Relaxed structures: Fm-3m Ag(111) on I4/m Nb5Te4(100)

11 cells of Ag(111) on 2 of Nb5Te4(100), with [2-31] along [001]; the film is strained by +0.9% and −4.9% in the plane and +1.8% along its normal. The learned potential PET-MAD placed the film on the substrate, for up to three pairs of terminations. DFT then relaxed up to 6 Å on each side of the interface, with the rest of the substrate held and the rest of the film rigid, and the same atoms of each slab alone.

The interface (Ag55Nb30Te24), relaxed in r2SCAN+rVV10:
109
Lattice="7.3693 0 0 0 10.3364 0 0 0 43.2" pbc="T T F"
Te 0.001 9.508 7.532
Te 3.686 9.508 7.532
Nb 1.839 0.827 9.091
Nb 5.524 0.827 9.091
Nb 1.842 8.684 9.638
Nb 5.526 8.684 9.638
Te 0 2.81 10.148
Te 3.685 2.81 10.148
Nb -0.001 0.001 11.066
Nb 3.684 0.001 11.066
Te 3.683 7.383 11.429
Te 7.368 7.383 11.429
Nb 1.843 1.941 12.162
Nb 5.527 1.941 12.162
Nb 1.843 9.048 12.866
Nb 5.527 9.048 12.866
Te 1.843 4.548 13.128
Te 5.527 4.548 13.128
Te 0 0.628 13.879
Te 3.685 0.628 13.879
Nb 0 6.403 14.153
Nb 3.685 6.403 14.153
Nb 0 3.223 14.863
Nb 3.685 3.223 14.863
Te 1.842 8.117 15.47
Te 5.527 8.117 15.47
Nb 1.842 5.168 16.098
Nb 5.527 5.168 16.098
Te 1.842 2.219 16.726
Te 5.527 2.219 16.726
Nb 0 7.113 17.333
Nb 3.685 7.113 17.333
Nb 0 3.933 18.043
Nb 3.685 3.933 18.043
Te 3.685 9.82 18.348
Te 0.002 9.604 18.485
Te 1.864 5.838 19.043
Te 5.506 5.842 19.045
Nb 1.625 1.333 19.482
Nb 5.744 1.33 19.478
Nb 2.079 8.347 20.217
Nb 5.297 8.356 20.221
Te 3.686 3.024 20.715
Te 0 3.468 20.778
Nb 3.674 0.058 21.2
Nb 0.011 10.063 21.307
Nb 1.563 1.73 22.196
Nb 5.802 1.727 22.191
Te 3.691 6.892 22.165
Te 0.013 7.298 22.233
Nb 5.176 9.084 23.118
Nb 2.214 9.08 23.154
Te 3.692 1.106 23.947
Te 7.355 0.407 24.104
Ag 4.493 6.635 25.659
Ag 1.812 7.551 25.929
Ag 3.863 9.347 26.001
Ag 5.133 3.892 26.143
Ag 2.455 4.812 26.132
Ag 7.148 5.712 26.067
Ag 6.49 8.472 26.094
Ag 0.427 2.93 26.205
Ag 5.768 1.048 26.422
Ag 3.091 2.069 26.444
Ag 1.26 10.298 26.452
Ag 4.098 5.092 28.535
Ag 1.426 6.017 28.535
Ag 6.114 6.928 28.515
Ag 3.456 7.856 28.471
Ag 2.849 0.325 28.648
Ag 0.131 1.308 28.64
Ag 6.777 4.152 28.582
Ag 0.786 8.753 28.631
Ag 5.49 9.706 28.592
Ag 4.798 2.284 28.677
Ag 2.076 3.235 28.659
Ag 4.482 0.664 30.983
Ag 1.802 1.604 30.983
Ag 6.492 2.544 30.983
Ag 3.812 3.483 30.983
Ag 1.132 4.423 30.983
Ag 5.822 5.363 30.983
Ag 3.142 6.303 30.983
Ag 0.462 7.242 30.983
Ag 5.152 8.182 30.983
Ag 2.472 9.121 30.983
Ag 7.162 10.061 30.983
Ag 1.413 0.013 33.364
Ag 6.102 0.953 33.364
Ag 3.422 1.893 33.364
Ag 0.743 2.833 33.364
Ag 5.432 3.772 33.364
Ag 2.752 4.712 33.364
Ag 0.073 5.652 33.364
Ag 4.762 6.591 33.364
Ag 2.083 7.531 33.364
Ag 6.772 8.47 33.364
Ag 4.092 9.41 33.364
Ag 3.022 0.302 35.774
Ag 0.343 1.242 35.774
Ag 5.032 2.182 35.774
Ag 2.352 3.121 35.774
Ag 7.042 4.061 35.774
Ag 4.362 5.001 35.774
Ag 1.682 5.94 35.774
Ag 6.372 6.88 35.774
Ag 3.692 7.82 35.774
Ag 1.012 8.759 35.774
Ag 5.702 9.699 35.774

The strained slab of Fm-3m Ag(111) alone (Ag55), relaxed in r2SCAN+rVV10:
55
Lattice="7.3693 0 0 0 10.3364 0 0 0 23.04" pbc="T T F"
Ag 1.149 0.054 6.728
Ag 5.84 0.992 6.731
Ag 3.162 1.93 6.733
Ag 0.482 2.872 6.73
Ag 5.171 3.809 6.728
Ag 2.491 4.75 6.733
Ag 7.181 5.69 6.73
Ag 4.502 6.627 6.728
Ag 1.821 7.569 6.73
Ag 6.51 8.508 6.732
Ag 3.829 9.448 6.729
Ag 2.774 0.339 9.136
Ag 0.095 1.279 9.136
Ag 4.784 2.22 9.138
Ag 2.105 3.159 9.138
Ag 6.794 4.099 9.136
Ag 4.114 5.037 9.135
Ag 1.434 5.979 9.139
Ag 6.124 6.918 9.137
Ag 3.446 7.856 9.134
Ag 0.765 8.797 9.137
Ag 5.454 9.738 9.138
Ag 4.405 0.628 11.521
Ag 1.725 1.568 11.521
Ag 6.414 2.508 11.521
Ag 3.735 3.447 11.521
Ag 1.055 4.387 11.521
Ag 5.744 5.327 11.521
Ag 3.065 6.266 11.521
Ag 0.385 7.206 11.521
Ag 5.074 8.146 11.521
Ag 2.395 9.085 11.521
Ag 7.084 10.025 11.521
Ag 6.025 0.917 13.902
Ag 3.345 1.857 13.902
Ag 0.665 2.796 13.902
Ag 5.355 3.736 13.902
Ag 2.675 4.676 13.902
Ag 7.365 5.615 13.902
Ag 4.685 6.555 13.902
Ag 2.005 7.495 13.902
Ag 6.695 8.434 13.902
Ag 4.015 9.374 13.902
Ag 1.335 10.314 13.902
Ag 2.945 0.266 16.312
Ag 0.265 1.206 16.312
Ag 4.955 2.146 16.312
Ag 2.275 3.085 16.312
Ag 6.965 4.025 16.312
Ag 4.285 4.965 16.312
Ag 1.605 5.904 16.312
Ag 6.295 6.844 16.312
Ag 3.615 7.784 16.312
Ag 0.935 8.723 16.312
Ag 5.625 9.663 16.312
